Relaxed surfaces of BaNd2S4 (I-42d)

Miller indices refer to the conventional cell with roughly a = 8.8 Å, c = 8.8 Å. A slab's termination, or an adsorbate's site, needn't be the most stable one. Unless it was free, the lattice is the bulk crystal's, which may come from another functional.

A (100) slab (6 Ba, 12 Nd and 24 S atoms), relaxed in r2SCAN+rVV10 with the first 16 atoms held:
42
Lattice="8.8107 0 0 0 8.793 0 0 0 29.016" pbc="T T F"
S 3.722 4.956 12.305
S 0.684 6.035 12.305
Nd 6.608 5.496 12.702
S 7.327 2.758 13.106
S 5.889 8.234 13.106
Ba 0 0 13.789
Ba 4.405 2.198 13.789
S 1.484 2.758 14.473
S 2.921 8.234 14.473
Nd 2.203 5.496 14.876
S 5.089 4.956 15.273
S 8.127 6.035 15.273
Nd 7.724 3.297 15.992
Nd 5.492 7.694 15.992
S 8.127 0.559 16.711
S 5.089 1.639 16.711
S 5.276 1.76 7.972
Nd 2.711 1.219 8.53
S 1.637 3.739 8.753
S 2.768 7.298 8.763
Ba 4.548 4.698 8.997
Ba 8.738 6.442 9.22
S 5.922 7.178 10.217
S 7.272 3.975 10.259
Nd 6.45 1.228 10.418
S 0.424 0.583 10.636
S 3.654 1.616 11.047
Nd 1.031 3.286 11.416
Nd 3.328 7.594 11.487
Nd 2.205 1.103 16.733
S 1.58 3.775 17.473
S 2.825 7.219 17.473
Ba 4.467 4.511 18.406
Ba 8.749 6.484 18.407
Nd 6.606 1.1 19.059
S 7.432 3.712 19.106
S 5.784 7.281 19.115
S 0.528 0.375 20.007
S 3.877 1.828 20.009
Nd 1.265 3.056 20.071
Nd 3.141 7.939 20.071
S 2.2 5.498 20.799

A (100) slab (6 Ba, 12 Nd and 24 S atoms), relaxed in r2SCAN+rVV10 with the first 16 atoms held:
42
Lattice="8.8107 0 0 0 8.793 0 0 0 29.016" pbc="T T F"
Nd 1.087 3.297 12.305
Nd 3.318 7.694 12.305
S 3.722 4.956 13.024
S 0.684 6.035 13.024
Nd 6.608 5.496 13.421
S 7.327 2.758 13.824
S 5.889 8.234 13.824
Ba 0 0 14.508
Ba 4.405 2.198 14.508
S 1.484 2.758 15.192
S 2.921 8.234 15.192
Nd 2.203 5.496 15.595
S 5.089 4.956 15.992
S 8.127 6.035 15.992
Nd 7.724 3.297 16.711
Nd 5.492 7.694 16.711
S 3.693 1.942 7.446
Nd 4.953 0.012 8.691
S 7.663 0.524 8.714
Nd 1.542 1.244 9.004
S 2.722 7.358 9.339
S 1.517 3.841 9.679
Ba 4.432 4.373 9.725
Ba 8.688 6.401 9.938
S 5.843 7.085 10.878
S 7.239 3.849 10.955
S 4.108 1.492 11.103
Nd 6.846 1.1 11.502
S 0.839 0.539 11.68
S 7.971 0.539 17.336
Nd 1.965 1.1 17.514
S 4.703 1.492 17.913
S 1.572 3.849 18.061
S 2.968 7.085 18.138
Ba 0.123 6.401 19.078
S 7.294 3.841 19.337
Ba 4.379 4.373 19.291
S 6.089 7.358 19.677
Nd 7.269 1.244 20.012
Nd 3.858 0.012 20.325
S 1.148 0.524 20.302
S 5.117 1.942 21.57

A (100) slab (6 Ba, 12 Nd and 24 S atoms), relaxed in r2SCAN+rVV10 with the first 14 atoms held:
42
Lattice="8.8107 0 0 0 8.793 0 0 0 28.6192" pbc="T T F"
Nd 6.608 5.496 12.305
S 7.327 2.758 12.709
S 5.889 8.234 12.709
Ba 0 0 13.392
Ba 4.405 2.198 13.392
S 1.484 2.758 14.076
S 2.921 8.234 14.076
Nd 2.203 5.496 14.48
S 5.089 4.956 14.876
S 8.127 6.035 14.876
Nd 7.724 3.297 15.595
Nd 5.492 7.694 15.595
S 8.127 0.559 16.314
S 5.089 1.639 16.314
Nd 2.203 1.099 8.321
S 1.623 3.707 8.252
S 2.782 7.285 8.252
Ba 4.468 4.706 8.773
Ba 8.748 6.285 8.773
S 7.238 3.742 9.664
S 5.978 7.249 9.664
S 0.532 0.547 10.301
S 3.873 1.651 10.301
Nd 6.608 1.099 10.471
Nd 1.026 3.37 11.219
Nd 3.379 7.621 11.219
S 3.762 4.917 11.733
S 0.644 6.074 11.733
Nd 2.203 1.099 17.019
S 1.607 3.889 17.037
S 2.798 7.102 17.037
Ba 4.588 4.416 17.927
Ba 8.628 6.575 17.927
S 7.454 3.692 18.375
S 5.762 7.299 18.375
Nd 6.608 1.099 18.712
S 0.609 0.707 19.423
S 3.796 1.492 19.423
Nd 1.472 3.545 19.955
Nd 2.934 7.446 19.955
S 3.76 4.957 20.651
S 0.646 6.034 20.651

A (321) slab (10 Ba, 20 Nd and 40 S atoms), relaxed in r2SCAN+rVV10 with the first 30 atoms held:
70
Lattice="7.6252 0 0 -2.5757 19.0105 0 0 0 29.0042" pbc="T T F"
S 1.615 2.818 12.176
S 0.287 12.35 12.167
S 5.22 4.522 12.609
Ba -1.298 18.679 12.67
S 0.338 6.862 12.873
Nd -1.299 14.608 13.247
S 6.498 1.144 13.833
Nd 2.525 17.66 13.858
S 4.1 13 14.041
Nd 3.823 2.547 14.134
Nd 5.069 7.317 14.149
S -0.795 9.569 14.208
S 3.018 9.553 14.161
Ba 0 4.083 14.436
S 2.842 5.562 14.521
S 1.595 15.041 14.531
Ba 1.257 11.892 15.024
S 5.199 16.745 14.963
S 2.893 0.074 15.227
Nd 1.257 7.821 15.601
Nd 5.081 10.872 16.213
S -1.148 13.367 16.187
S 6.655 6.212 16.395
Nd -0.001 0.529 16.503
S 5.573 2.765 16.515
Nd 3.803 14.77 16.488
S 1.76 2.782 16.562
Ba -0.02 16.306 16.79
S 4.15 8.253 16.885
S 2.822 17.785 16.876
S 0.154 18.393 8.208
S 1.287 14.714 9.026
S 4.326 3.901 9.444
Nd 0.145 12.23 9.431
Nd 2.411 1.867 9.539
S 0.646 4.266 9.496
Ba 2.634 17.632 9.529
Nd -0.982 16.292 9.64
S -0.535 9.522 9.788
S 0.029 0.324 9.905
Ba 6.248 6.486 10.012
S 2.642 11.444 10.248
S 5.495 13.715 10.375
Nd 6.389 2.561 10.915
Nd 2.602 5.276 11.427
S 3.791 7.809 11.411
S 4.145 0.761 11.623
Nd 2.622 14.049 11.613
Nd 1.315 9.402 11.845
S 4.318 16.36 11.83
Ba 5.069 10.775 11.859
S 0.575 16.376 11.868
Ba 3.623 5.177 17.436
S 0.28 9.95 17.362
S 2.909 12.16 17.459
Nd 3.848 0.95 17.791
Nd -0.46 4.066 18.468
Nd 6.379 7.923 18.644
S -0.937 18.577 18.642
S 1.232 6.558 18.723
Nd 0.054 12.645 18.809
S 1.991 14.951 18.9
S -1.968 14.771 19.134
S 6.255 1.418 19.298
Ba 2.58 9.279 19.368
S 5.404 10.765 19.375
Ba 4.077 17.389 19.739
S 5.45 5.642 19.848
Nd 3.7 12.975 19.925
S 1.514 11.693 20.923

A (110) slab (8 Ba, 16 Nd and 32 S atoms), relaxed in r2SCAN+rVV10 with the first 18 atoms held:
56
Lattice="7.6252 0 0 -2.5145 14.3685 0 0 0 28.2602" pbc="T T F"
S 3.963 6.171 12.548
S -1.107 13.356 12.548
S 2.685 2.579 12.597
S 5.24 9.763 12.597
Nd 0.011 1.353 13.341
Nd 2.566 8.537 13.341
S 6.705 4.047 13.564
S 1.636 11.232 13.564
Ba 3.813 0 14.13
Ba -1.257 7.184 14.13
S 1.585 5.815 14.696
S 4.14 12.999 14.696
Nd 3.812 4.035 14.919
Nd -1.258 11.22 14.919
S 1.76 1.927 15.663
S 5.573 1.927 15.712
S 0.503 9.111 15.712
S 4.316 9.111 15.663
Ba 1.543 3.733 7.898
S 3.93 1.955 8.409
S -1.046 9.094 8.473
Nd 6.166 0.33 9.043
Nd 1.186 7.753 9.103
S 3.158 5.773 9.27
S -0.493 5.536 9.428
S -1.958 12.964 9.361
S 1.911 12.738 9.551
S 0.352 2.267 10.241
Nd 2.542 0.389 10.336
Nd 5.152 7.718 10.309
S 2.897 9.461 10.448
Ba 5.104 3.686 10.81
Ba -0.026 10.871 10.842
S 5.466 0.556 11.702
S 0.355 7.678 11.719
Nd 3.829 12.09 11.734
Nd 1.299 4.949 11.812
Nd 0.017 4.033 16.423
S 5.322 5.801 16.514
Nd 2.586 11.218 16.556
S 0.265 13.028 16.568
Ba 7.555 0.007 17.423
Ba 2.45 7.284 17.46
Nd 3.816 1.223 17.888
S 2.812 3.97 17.95
S 5.414 11.258 17.866
Nd -1.31 8.607 17.978
S 2.596 13.219 18.749
S 0.083 5.91 18.791
S 1.121 9.775 18.918
S 6.24 2.545 18.997
Nd 5.121 5.103 19.113
Nd 0.09 12.225 19.23
S 1.953 0.564 19.845
S 4.491 7.596 19.799
Ba 1.08 3.383 20.351

A (211) slab (12 Ba, 24 Nd and 48 S atoms), relaxed in r2SCAN+rVV10 with the first 36 atoms held:
84
Lattice="12.4477 0 0 0.025 15.2503 0 0 0 26.5872" pbc="T T F"
S 8.681 2.183 11.415
S 2.488 6.036 11.401
S 8.693 9.808 11.415
S 2.5 13.661 11.401
S 4.576 0.912 11.496
S 4.589 8.537 11.496
S 6.338 4.93 11.598
S 6.35 12.555 11.598
S 11.594 3.311 12.213
S 11.575 7.124 12.17
S 11.606 10.936 12.213
S 11.588 14.749 12.17
Ba 1.578 1.255 12.576
Nd 9.374 5.075 12.582
Ba 1.59 8.88 12.576
Nd 9.386 12.701 12.582
S 7.725 7.305 13.279
S 7.738 14.93 13.279
S 3.251 3.657 13.439
S 3.263 11.282 13.439
Ba 6.249 2.525 13.475
Nd 4.689 6.329 13.469
Ba 6.261 10.15 13.475
Nd 4.702 13.954 13.469
Nd 10.137 1.262 13.913
Nd 0.808 5.058 13.936
Nd 10.15 8.887 13.913
Nd 0.82 12.683 13.936
S 8.712 3.491 14.996
S 2.469 7.263 15.011
S 8.724 11.116 14.996
S 2.482 14.888 15.011
S 10.812 5.992 15.091
S 10.825 13.617 15.091
S 0.114 2.385 15.194
S 0.126 10.01 15.194
S 10.462 2.916 7.953
S 0.646 14.928 8.113
S 0.402 7.483 8.261
S 5.481 1.873 8.622
S 5.062 5.839 8.629
S 5.424 9.493 8.594
Ba 7.768 3.868 8.698
S 5.144 13.419 8.651
Ba 7.54 11.575 8.768
Nd 3.172 0.131 9.058
Nd 3.098 7.732 9.109
Ba 12.251 4.859 9.484
Nd 11.243 1.136 9.675
S 1.685 2.462 9.756
S 9.346 6.409 9.771
S 1.635 10.151 9.763
Ba 12.429 12.688 9.784
S 9.38 13.834 9.775
Nd 11.135 8.64 10.031
Nd 6.929 0.005 10.331
Nd 4.048 3.777 10.342
Nd 6.828 7.512 10.282
Nd 4.026 11.377 10.354
S 5.478 4.751 15.658
S 5.442 0.848 16.215
Ba 7.95 6.517 16.23
Nd 3.017 10.061 16.226
S 5.33 12.161 16.23
S 5.515 8.49 16.269
Ba 7.899 14.167 16.311
Nd 3.1 2.662 16.466
Nd 10.816 3.784 16.902
Nd 10.957 11.465 16.911
S 1.311 4.828 17.049
S 9.681 8.908 17.126
S 1.371 12.38 17.128
S 9.515 1.299 17.201
Ba 12.278 0.008 17.268
Ba 12.431 7.562 17.293
Nd 7.363 10.433 17.318
Nd 3.594 14.148 17.335
Nd 6.986 3.06 17.436
Nd 3.775 6.275 17.43
S 2.368 0.938 18.513
S 8.859 4.75 18.522
S 2.577 8.58 18.453
S 8.91 12.281 18.54
S 4.592 3.869 18.616
